Relaxed crystal structures

Be4SiP4 (P63mc), relaxed in r2SCAN:
{"group": "P6_3mc", "cell": {"a": 7.143, "c": 5.987}, "sites": [["Be", "6c", 0.1739, 0.8261, 0.505], ["Be", "2a", 0, 0, 1.0149], ["Si", "2b", "1/3", "2/3", 0.0228], ["P", "2b", "1/3", "2/3", 0.3935], ["P", "6c", 0.1629, 0.8371, 0.8742]]}

Si(SeO3)2 (P63mc), relaxed in r2SCAN:
{"group": "P6_3mc", "cell": {"a": 5.19, "c": 10.351}, "sites": [["Si", "2b", "1/3", "2/3", 0.25], ["Se", "2a", 0, 0, 0.2762], ["Se", "2b", "1/3", "2/3", 0.7233], ["O", "6c", 0.1702, 0.8298, 0.3534], ["O", "6c", 0.4962, 0.5038, 0.1464]]}

MgBe3SiP4 (P63mc), relaxed in r2SCAN:
{"group": "P6_3mc", "cell": {"a": 7.318, "c": 6.042}, "sites": [["Be", "6c", 0.1775, 0.8225, 0.505], ["Mg", "2a", 0, 0, 0.6618], ["Si", "2b", "1/3", "2/3", 0.0226], ["P", "2b", "1/3", "2/3", 0.3923], ["P", "6c", 0.1666, 0.8334, 0.8881]]}

Y3SiN4H (P63mc), relaxed in r2SCAN:
{"group": "P6_3mc", "cell": {"a": 7.375, "c": 5.095}, "sites": [["Y", "6c", 0.1669, 0.8331, 0], ["Si", "2b", "1/3", "2/3", 0.4529], ["H", "2a", 0, 0, 0.2494], ["N", "2b", "1/3", "2/3", 0.1065], ["N", "6c", 0.1985, 0.8015, 0.5372]]}

Y3SiN4F (P63mc), relaxed in r2SCAN:
{"group": "P6_3mc", "cell": {"a": 7.405, "c": 5.122}, "sites": [["Y", "6c", 0.1681, 0.8319, 0], ["Si", "2b", "1/3", "2/3", 0.457], ["F", "2a", 0, 0, 0.2499], ["N", "2b", "1/3", "2/3", 0.111], ["N", "6c", 0.1993, 0.8007, 0.5424]]}

Be3SiS5 (P63mc), relaxed in r2SCAN:
{"group": "P6_3mc", "cell": {"a": 6.621, "c": 10.368}, "sites": [["Be", "6c", 0.1736, 0.8264, 0], ["Si", "2b", "1/3", "2/3", 0.6593], ["S", "2a", 0, 0, 0.9495], ["S", "2b", "1/3", "2/3", 0.8684], ["S", "6c", 0.4916, 0.5084, 0.1069]]}

Ba3SiSe5 (P63mc), relaxed in r2SCAN:
{"group": "P6_3mc", "cell": {"a": 10.139, "c": 7.153}, "sites": [["Ba", "6c", 0.154, 0.846, 0], ["Si", "2b", "1/3", "2/3", 0.4255], ["Se", "2a", 0, 0, 0.2432], ["Se", "2b", "1/3", "2/3", 0.1064], ["Se", "6c", 0.2098, 0.7902, 0.5249]]}
